Relaxed structures from a DFT study of Hf(NMe2)4 adsorbed on β-Si3N4(0001) with 6.0 F and 6.0 NH per nm²

They can include metastable forms and reference structures, such as a clean host or a free molecule. Learned potentials proposed many of the starting structures, and made any amorphous part.

A slab (C8F9H51HfN64Si45), relaxed in r2SCAN+rVV10 with the first 60 atoms held:
178
Lattice="13.1581 0 0 -6.5791 11.3953 0 0 0 32" pbc="T T F"
H 10.907 0.976 5
H 6.859 1.361 5
H 1.971 1.461 5
H 4.328 4.775 5
H 0.28 5.159 5
H 8.55 5.26 5
H -2.251 8.573 5
H 6.859 8.957 5
H 1.971 9.058 5
H 4.546 1.866 5.36
H -0.657 2.727 5.36
H 9.268 3.005 5.359
H -2.033 5.664 5.36
H 5.922 6.525 5.36
H 2.689 6.803 5.359
H 4.546 9.463 5.36
H -0.657 10.323 5.36
H -3.89 10.602 5.359
N 8.772 0 6.197
Si 10.487 0.212 6.197
Si 7.731 1.379 6.197
Si 1.52 2.207 6.197
N -0.203 2.392 6.197
N 4.609 2.426 6.197
N 8.752 2.779 6.197
N 2.193 3.798 6.197
Si 3.908 4.011 6.197
Si 1.152 5.177 6.197
Si 8.099 6.006 6.197
N -1.97 6.225 6.197
N 6.376 6.191 6.197
N 2.173 6.577 6.197
N -4.386 7.597 6.197
Si -2.672 7.809 6.197
Si 7.731 8.975 6.197
Si 1.52 9.804 6.197
N -0.203 9.989 6.197
N 4.609 10.023 6.197
N -4.406 10.375 6.197
N 4.386 0 7.649
N 10.985 1.02 7.649
N 1.97 1.372 7.649
N 6.782 1.406 7.649
Si 5.059 1.591 7.649
Si -1.152 2.42 7.649
Si 9.251 3.586 7.649
N -2.193 3.799 7.649
N 4.406 4.818 7.649
N 0.203 5.205 7.649
N 8.549 5.171 7.649
Si -1.52 5.389 7.649
Si 5.427 6.218 7.649
Si 2.672 7.384 7.649
N 4.386 7.597 7.649
N -2.173 8.617 7.649
N 1.97 8.969 7.649
N 6.782 9.003 7.649
Si 5.059 9.188 7.649
Si -1.152 10.017 7.649
Si -3.908 11.183 7.649
N 8.773 0.001 9.104
Si 10.489 0.202 9.092
Si 7.739 1.386 9.092
Si 1.51 2.211 9.092
N -0.219 2.388 9.104
N 4.621 2.416 9.103
N 8.756 2.795 9.105
N 2.193 3.799 9.104
Si 3.909 4 9.092
Si 1.159 5.184 9.093
Si 8.088 6.01 9.093
N -1.958 6.214 9.105
N 6.36 6.186 9.105
N 2.176 6.593 9.106
N -4.387 7.597 9.103
Si -2.671 7.798 9.091
Si 7.737 8.983 9.093
Si 1.511 9.808 9.091
N -0.217 9.983 9.102
N 4.621 10.013 9.104
N -4.405 10.391 9.103
N 10.952 1.029 10.536
N 1.996 1.399 10.536
N 6.793 1.37 10.536
N 4.372 4.826 10.535
N 0.215 5.169 10.539
N 8.573 5.198 10.537
N -2.211 8.625 10.532
N 1.997 8.997 10.535
N 6.791 8.971 10.537
Si 5.076 1.584 10.567
Si -1.161 2.408 10.572
Si 9.244 3.604 10.572
Si -1.501 5.391 10.574
Si 5.416 6.206 10.572
Si 2.663 7.401 10.574
Si 5.074 9.187 10.572
Si -1.163 10 10.567
Si -3.914 11.199 10.569
N -2.193 3.801 10.677
N 4.385 7.598 10.674
N -2.193 11.392 10.668
N -0.137 2.356 11.945
N 4.608 2.489 11.94
N 8.685 2.746 11.946
N 6.436 6.156 11.947
N -1.962 6.308 11.95
N -0.141 9.945 11.941
N 4.608 10.097 11.949
N -4.47 10.342 11.943
Si 10.464 0.232 11.98
Si 7.725 1.353 11.983
Si 1.55 2.219 11.982
Si 3.893 4.021 11.978
Si 1.15 5.149 11.984
Si 8.121 6.018 11.982
N 2.102 6.548 11.952
Si -2.7 7.833 11.978
Si 7.726 8.95 11.981
Si 1.545 9.818 11.977
N 8.771 0.002 12.137
N 2.199 3.801 12.136
N 8.769 7.597 12.131
H 4.644 1.971 12.809
H -0.602 2.601 12.81
H 9.126 3.03 12.812
H -1.943 5.783 12.816
H 5.969 6.405 12.811
H 2.522 6.847 12.825
H 4.6 9.556 12.807
H -0.609 10.178 12.809
H -4.022 10.619 12.808
F 10.922 1.088 13.245
F 4.384 4.841 13.249
F -2.259 8.698 13.243
F 6.769 1.331 13.258
F 2.046 1.4 13.256
F 0.188 5.116 13.257
F 8.624 5.2 13.255
F 6.774 8.935 13.258
F 2.051 9 13.251
H 4.29 7.456 13.904
H -0.085 7.814 14.312
H -0.282 10.309 14.833
H 2.732 5.53 14.983
C 4.536 7.664 14.963
H 4.79 8.725 15.036
H 2.91 10.522 15.048
H 5.454 7.097 15.187
C -0.1 7.667 15.402
H 0.459 6.749 15.613
H 4.4 11.291 15.624
H -1.146 7.493 15.697
H 9.411 0.694 15.853
C 3.18 5.913 15.913
N 3.464 7.333 15.863
C -0.271 10.012 15.896
C 3.342 11.113 15.868
H 4.091 5.322 16.092
N 0.471 8.794 16.113
H -1.321 9.91 16.206
H 0.17 10.84 16.456
H 2.48 5.693 16.726
Hf 2.305 8.611 16.973
N 3.179 10.43 17.136
H 11.354 0.001 18.128
C 3.701 11.188 18.247
H 9.772 0.763 18.35
N 2.059 7.766 18.8
H 4.162 7.67 18.88
H -0.018 7.666 19
H 3.564 10.638 19.18
C 0.883 7.378 19.543
C 3.285 7.381 19.473
H 3.344 6.294 19.631
H 0.849 6.29 19.711
H 0.852 7.856 20.533
H 3.381 7.864 20.457

A slab (C8F9H51HfN64Si45), relaxed in r2SCAN+rVV10 with the first 60 atoms held:
178
Lattice="13.1581 0 0 -6.5791 11.3953 0 0 0 32" pbc="T T F"
H 10.907 0.976 5
H 6.859 1.361 5
H 1.971 1.461 5
H 4.328 4.775 5
H 0.28 5.159 5
H 8.55 5.26 5
H -2.251 8.573 5
H 6.859 8.957 5
H 1.971 9.058 5
H 4.546 1.866 5.36
H -0.657 2.727 5.36
H 9.268 3.005 5.359
H -2.033 5.664 5.36
H 5.922 6.525 5.36
H 2.689 6.803 5.359
H 4.546 9.463 5.36
H -0.657 10.323 5.36
H -3.89 10.602 5.359
N 8.772 0 6.197
Si 10.487 0.212 6.197
Si 7.731 1.379 6.197
Si 1.52 2.207 6.197
N -0.203 2.392 6.197
N 4.609 2.426 6.197
N 8.752 2.779 6.197
N 2.193 3.798 6.197
Si 3.908 4.011 6.197
Si 1.152 5.177 6.197
Si 8.099 6.006 6.197
N -1.97 6.225 6.197
N 6.376 6.191 6.197
N 2.173 6.577 6.197
N -4.386 7.597 6.197
Si -2.672 7.809 6.197
Si 7.731 8.975 6.197
Si 1.52 9.804 6.197
N -0.203 9.989 6.197
N 4.609 10.023 6.197
N -4.406 10.375 6.197
N 4.386 0 7.649
N 10.985 1.02 7.649
N 1.97 1.372 7.649
N 6.782 1.406 7.649
Si 5.059 1.591 7.649
Si -1.152 2.42 7.649
Si 9.251 3.586 7.649
N -2.193 3.799 7.649
N 4.406 4.818 7.649
N 0.203 5.205 7.649
N 8.549 5.171 7.649
Si -1.52 5.389 7.649
Si 5.427 6.218 7.649
Si 2.672 7.384 7.649
N 4.386 7.597 7.649
N -2.173 8.617 7.649
N 1.97 8.969 7.649
N 6.782 9.003 7.649
Si 5.059 9.188 7.649
Si -1.152 10.017 7.649
Si -3.908 11.183 7.649
N 8.772 0.001 9.103
Si 10.489 0.203 9.091
Si 7.739 1.386 9.093
Si 1.509 2.21 9.093
N -0.219 2.387 9.105
N 4.62 2.415 9.105
N 8.756 2.795 9.104
N 2.192 3.798 9.104
Si 3.909 3.999 9.092
Si 1.159 5.183 9.092
Si 8.089 6.009 9.093
N -1.957 6.214 9.105
N 6.361 6.185 9.104
N 2.176 6.591 9.103
N -4.386 7.597 9.104
Si -2.669 7.799 9.092
Si 7.739 8.982 9.092
Si 1.509 9.808 9.091
N -0.219 9.984 9.105
N 4.621 10.013 9.103
N -4.402 10.391 9.104
N 10.951 1.028 10.535
N 1.994 1.397 10.536
N 6.792 1.374 10.537
N 4.37 4.826 10.535
N 0.215 5.171 10.537
N 8.574 5.196 10.537
N -2.209 8.624 10.537
N 1.995 8.994 10.532
N 6.792 8.967 10.535
Si 5.076 1.589 10.572
Si -1.161 2.407 10.573
Si 9.245 3.602 10.572
Si -1.502 5.389 10.574
Si 5.416 6.204 10.569
Si 2.664 7.399 10.569
Si 5.076 9.184 10.568
Si -1.161 10.001 10.574
Si -3.914 11.197 10.572
N 4.387 -0.001 10.678
N -2.192 3.799 10.674
N 4.385 7.596 10.671
N -0.141 2.356 11.949
N 4.614 2.502 11.948
N 8.688 2.745 11.947
N 6.436 6.152 11.943
N 2.109 6.542 11.945
N -0.138 9.94 11.95
N 4.611 10.094 11.941
N -4.472 10.337 11.944
Si 10.462 0.226 11.975
Si 7.727 1.353 11.981
Si 1.545 2.217 11.981
Si 3.885 4.03 11.98
Si 1.149 5.148 11.982
Si 8.122 6.014 11.982
N -1.965 6.3 11.951
Si -2.697 7.826 11.981
Si 7.725 8.945 11.98
Si 1.551 9.815 11.976
N 8.77 0.001 12.125
N 2.194 3.797 12.137
N 8.77 7.594 12.133
H 4.632 1.977 12.813
H -0.591 2.648 12.81
H 9.147 3.017 12.81
H -1.941 5.771 12.816
H 5.97 6.391 12.81
H 2.559 6.82 12.808
H 4.629 9.57 12.807
H -0.6 10.193 12.814
H -4.028 10.617 12.81
F 2.046 1.385 13.246
F 4.345 4.887 13.246
F 0.185 5.124 13.25
F 2.082 9.004 13.242
F 10.917 1.057 13.254
F 6.768 1.325 13.255
F 8.611 5.197 13.259
F -2.248 8.679 13.253
F 6.766 8.923 13.254
H 11.025 3.554 13.832
H -0.07 7.798 14.342
C 10.922 3.865 14.888
H -2.391 4.947 14.893
H 1.388 6.989 14.921
H 3.472 3.28 15.034
H -0.668 1.519 15.081
C 0.484 7.512 15.247
H 9.997 3.397 15.263
H 2.065 2.378 15.605
N -1.095 3.522 15.695
H 0.803 8.441 15.746
H -2.132 7.695 15.843
C 2.809 3.122 15.897
H 3.781 5.654 15.86
C -0.957 2.103 15.965
N -0.301 6.67 16.121
N 2.172 4.349 16.313
H 11.267 1.671 16.352
Hf 0.207 4.771 16.636
C -1.46 7.36 16.647
H -0.187 1.939 16.729
H 3.424 2.692 16.702
C 3.133 5.362 16.7
H 2.626 6.269 17.052
H -1.178 8.251 17.229
H -2.033 6.704 17.309
H 3.788 5.017 17.515
H -2.248 4.225 18.312
N -0.189 4.499 18.619
C -1.527 4.293 19.131
H 1.795 4.677 19.284
H -1.599 3.36 19.712
C 0.789 4.529 19.685
H -1.845 5.112 19.794
H 0.796 3.59 20.258
H 0.589 5.342 20.4

A slab (C8F9H51HfN64Si45), relaxed in r2SCAN+rVV10 with the first 60 atoms held:
178
Lattice="13.1581 0 0 -6.5791 11.3953 0 0 0 32" pbc="T T F"
H 10.907 0.976 5
H 6.859 1.361 5
H 1.971 1.461 5
H 4.328 4.775 5
H 0.28 5.159 5
H 8.55 5.26 5
H -2.251 8.573 5
H 6.859 8.957 5
H 1.971 9.058 5
H 4.546 1.866 5.36
H -0.657 2.727 5.36
H 9.268 3.005 5.359
H -2.033 5.664 5.36
H 5.922 6.525 5.36
H 2.689 6.803 5.359
H 4.546 9.463 5.36
H -0.657 10.323 5.36
H -3.89 10.602 5.359
N 8.772 0 6.197
Si 10.487 0.212 6.197
Si 7.731 1.379 6.197
Si 1.52 2.207 6.197
N -0.203 2.392 6.197
N 4.609 2.426 6.197
N 8.752 2.779 6.197
N 2.193 3.798 6.197
Si 3.908 4.011 6.197
Si 1.152 5.177 6.197
Si 8.099 6.006 6.197
N -1.97 6.225 6.197
N 6.376 6.191 6.197
N 2.173 6.577 6.197
N -4.386 7.597 6.197
Si -2.672 7.809 6.197
Si 7.731 8.975 6.197
Si 1.52 9.804 6.197
N -0.203 9.989 6.197
N 4.609 10.023 6.197
N -4.406 10.375 6.197
N 4.386 0 7.649
N 10.985 1.02 7.649
N 1.97 1.372 7.649
N 6.782 1.406 7.649
Si 5.059 1.591 7.649
Si -1.152 2.42 7.649
Si 9.251 3.586 7.649
N -2.193 3.799 7.649
N 4.406 4.818 7.649
N 0.203 5.205 7.649
N 8.549 5.171 7.649
Si -1.52 5.389 7.649
Si 5.427 6.218 7.649
Si 2.672 7.384 7.649
N 4.386 7.597 7.649
N -2.173 8.617 7.649
N 1.97 8.969 7.649
N 6.782 9.003 7.649
Si 5.059 9.188 7.649
Si -1.152 10.017 7.649
Si -3.908 11.183 7.649
N 8.771 0 9.103
Si 10.488 0.201 9.091
Si 7.738 1.385 9.091
Si 1.51 2.211 9.093
N -0.217 2.387 9.103
N 4.621 2.415 9.105
N 8.755 2.794 9.103
N 2.194 3.798 9.104
Si 3.91 4 9.093
Si 1.161 5.184 9.091
Si 8.089 6.01 9.092
N -1.958 6.215 9.103
N 6.36 6.186 9.104
N 2.178 6.592 9.105
N -4.386 7.598 9.104
Si -2.67 7.8 9.092
Si 7.739 8.983 9.092
Si 1.509 9.807 9.093
N -0.219 9.984 9.105
N 4.621 10.012 9.105
N -4.404 10.392 9.105
N 10.95 1.029 10.532
N 1.993 1.399 10.537
N 6.791 1.373 10.535
N 4.372 4.826 10.537
N 0.214 5.17 10.534
N 8.575 5.197 10.534
N -2.208 8.625 10.537
N 1.993 8.994 10.537
N 6.793 8.967 10.536
Si 5.074 1.589 10.573
Si -1.161 2.406 10.569
Si 9.245 3.602 10.568
Si -1.502 5.386 10.568
Si 5.418 6.205 10.572
Si 2.664 7.4 10.572
Si 5.077 9.188 10.573
Si -1.163 10.004 10.572
Si -3.917 11.199 10.574
N 4.384 0 10.674
N -2.192 3.798 10.67
N 4.386 7.598 10.678
N -0.141 2.354 11.945
N 4.609 2.498 11.95
N 8.69 2.744 11.941
N 6.442 6.152 11.944
N -1.968 6.294 11.942
N 2.105 6.543 11.948
N -0.143 9.95 11.947
N 4.618 10.105 11.949
Si 10.46 0.234 11.976
Si 7.73 1.351 11.976
Si 1.546 2.22 11.982
Si 3.886 4.028 11.982
Si 1.146 5.148 11.979
Si 8.128 6.015 11.98
Si -2.69 7.824 11.981
Si 7.728 8.944 11.979
Si 1.543 9.814 11.981
N -4.476 10.342 11.95
N 2.193 3.8 12.137
N -4.383 7.596 12.133
N 2.192 11.393 12.125
H 4.583 1.961 12.81
H -0.607 2.606 12.808
H 9.135 3.022 12.806
H -1.941 5.772 12.809
H 5.977 6.399 12.809
H 2.552 6.82 12.813
H 4.627 9.577 12.813
H -0.607 10.211 12.81
H -4.034 10.629 12.817
F 10.896 1.101 13.241
F 2.05 1.397 13.25
F 4.356 4.877 13.248
F 0.172 5.118 13.244
F 6.762 8.901 13.249
F 6.784 1.332 13.255
F 8.627 5.196 13.254
F -2.226 8.653 13.259
F 2.048 8.998 13.255
H 4.574 0.152 13.834
H 6.425 11.184 14.3
H -0.186 1.445 14.904
H -3.089 10.604 14.868
C -2.232 11.282 14.883
H 2.005 5.095 15.014
H 5.601 2.398 15.13
C -0.184 0.397 15.215
H -1.365 10.711 15.254
H 3.477 4.324 15.616
H 12.011 0.2 15.712
N 4.064 1.031 15.708
H -0.225 4.179 15.795
H 7.555 9.427 15.789
C 2.455 4.599 15.886
C 5.223 1.851 16.005
N 0.939 0.127 16.084
N 1.7 3.435 16.287
H 6.055 1.249 16.4
Hf 2.314 1.524 16.621
C 0.335 3.763 16.646
C -5.659 10.17 16.599
H 2.505 5.346 16.693
H 4.972 2.595 16.772
H -0.205 2.871 16.989
H 6.583 9.961 17.171
H -4.809 9.999 17.267
H 0.292 4.503 17.46
H -2.592 11.071 18.324
N 2.715 1.322 18.612
C 3.556 0.268 19.136
H 1.563 2.954 19.261
H 4.392 0.673 19.728
C 2.185 2.155 19.67
H -3.581 10.978 19.793
H 2.989 2.628 20.255
H 1.57 1.577 20.376

A slab (C8F9H51HfN64Si45), relaxed in r2SCAN+rVV10 with the first 60 atoms held:
178
Lattice="13.1581 0 0 -6.5791 11.3953 0 0 0 32" pbc="T T F"
H 10.907 0.976 5
H 6.859 1.361 5
H 1.971 1.461 5
H 4.328 4.775 5
H 0.28 5.159 5
H 8.55 5.26 5
H -2.251 8.573 5
H 6.859 8.957 5
H 1.971 9.058 5
H 4.546 1.866 5.36
H -0.657 2.727 5.36
H 9.268 3.005 5.359
H -2.033 5.664 5.36
H 5.922 6.525 5.36
H 2.689 6.803 5.359
H 4.546 9.463 5.36
H -0.657 10.323 5.36
H -3.89 10.602 5.359
N 8.772 0 6.197
Si 10.487 0.212 6.197
Si 7.731 1.379 6.197
Si 1.52 2.207 6.197
N -0.203 2.392 6.197
N 4.609 2.426 6.197
N 8.752 2.779 6.197
N 2.193 3.798 6.197
Si 3.908 4.011 6.197
Si 1.152 5.177 6.197
Si 8.099 6.006 6.197
N -1.97 6.225 6.197
N 6.376 6.191 6.197
N 2.173 6.577 6.197
N -4.386 7.597 6.197
Si -2.672 7.809 6.197
Si 7.731 8.975 6.197
Si 1.52 9.804 6.197
N -0.203 9.989 6.197
N 4.609 10.023 6.197
N -4.406 10.375 6.197
N 4.386 0 7.649
N 10.985 1.02 7.649
N 1.97 1.372 7.649
N 6.782 1.406 7.649
Si 5.059 1.591 7.649
Si -1.152 2.42 7.649
Si 9.251 3.586 7.649
N -2.193 3.799 7.649
N 4.406 4.818 7.649
N 0.203 5.205 7.649
N 8.549 5.171 7.649
Si -1.52 5.389 7.649
Si 5.427 6.218 7.649
Si 2.672 7.384 7.649
N 4.386 7.597 7.649
N -2.173 8.617 7.649
N 1.97 8.969 7.649
N 6.782 9.003 7.649
Si 5.059 9.188 7.649
Si -1.152 10.017 7.649
Si -3.908 11.183 7.649
N 8.772 0 9.104
Si 10.489 0.202 9.093
Si 7.739 1.385 9.092
Si 1.51 2.211 9.092
N -0.219 2.386 9.104
N 4.622 2.416 9.104
N 8.756 2.794 9.105
N 2.193 3.798 9.103
Si 3.91 4 9.093
Si 1.16 5.184 9.09
Si 8.088 6.009 9.093
N -1.959 6.214 9.104
N 6.359 6.185 9.105
N 2.176 6.592 9.105
N -4.387 7.596 9.104
Si -2.671 7.799 9.091
Si 7.738 8.982 9.092
Si 1.51 9.807 9.092
N -0.218 9.984 9.104
N 4.621 10.013 9.104
N -4.403 10.39 9.103
N 10.949 1.03 10.537
N 1.997 1.398 10.535
N 6.794 1.371 10.536
N 4.37 4.826 10.538
N 0.213 5.168 10.53
N 8.571 5.196 10.538
N -2.21 8.626 10.534
N 1.994 8.994 10.535
N 6.791 8.969 10.535
Si 5.077 1.588 10.57
Si -1.162 2.406 10.571
Si 9.244 3.602 10.572
Si -1.503 5.389 10.572
Si 5.416 6.205 10.573
Si 2.661 7.397 10.576
Si 5.074 9.185 10.571
Si -1.161 10.002 10.571
Si -3.912 11.198 10.569
N 4.388 -0.001 10.672
N -2.193 3.8 10.676
N 4.383 7.596 10.677
N -0.14 2.347 11.945
N 4.613 2.497 11.945
N 8.687 2.744 11.947
N 6.435 6.154 11.949
N -1.963 6.305 11.946
N -0.14 9.945 11.947
N 4.61 10.098 11.943
N -4.469 10.341 11.942
Si 10.464 0.231 11.982
Si 7.727 1.351 11.981
Si 1.548 2.214 11.981
Si 3.887 4.026 11.982
Si 1.145 5.14 11.974
Si 8.122 6.016 11.983
N 2.097 6.541 11.953
Si -2.697 7.83 11.978
Si 7.728 8.949 11.978
Si 1.547 9.814 11.978
N 8.771 0 12.135
N 2.195 3.795 12.132
N 8.77 7.596 12.13
H 4.641 1.974 12.812
H -0.603 2.598 12.809
H 9.127 3.028 12.813
H -1.939 5.782 12.813
H 5.972 6.424 12.81
H 2.546 6.818 12.82
H 4.615 9.565 12.806
H -0.606 10.18 12.815
H -4.029 10.623 12.809
F 0.159 5.08 13.227
F -2.251 8.687 13.247
F 2.059 8.996 13.247
F 10.92 1.073 13.257
F 6.767 1.33 13.255
F 2.048 1.396 13.255
F 4.347 4.86 13.259
F 8.625 5.199 13.256
F 6.778 8.932 13.256
H 4.395 7.805 13.969
H 0.012 7.408 14.219
H 5.017 10.165 14.859
C 4.434 7.505 15.035
H 1.855 10.662 15.061
H 3.759 6.654 15.154
H 5.459 7.148 15.224
C -0.107 7.789 15.242
H -0.183 8.878 15.179
H 1.305 5.434 15.373
H -1.073 7.416 15.62
H 7.037 0.151 15.699
H 8.674 0.798 15.905
N 4.067 8.581 15.921
C 4.982 9.701 15.857
C 1.502 11.265 15.906
N 0.988 7.406 16.104
H 6.012 9.4 16.1
C 1.068 5.973 16.302
H 4.684 10.48 16.565
H 0.12 5.561 16.68
H 1.846 5.73 17.033
Hf 2.339 8.634 17.006
N 1.636 10.537 17.151
H 6.743 0.227 18.213
C 1.219 11.318 18.291
H 8.392 0.844 18.392
H 4.792 7.576 18.84
N 2.723 7.869 18.844
H 0.64 7.986 19.139
H 1.337 10.744 19.213
C 3.929 7.397 19.483
H 3.881 6.318 19.696
C 1.543 7.641 19.657
H 1.399 6.573 19.882
H 4.106 7.906 20.442
H 1.595 8.177 20.616
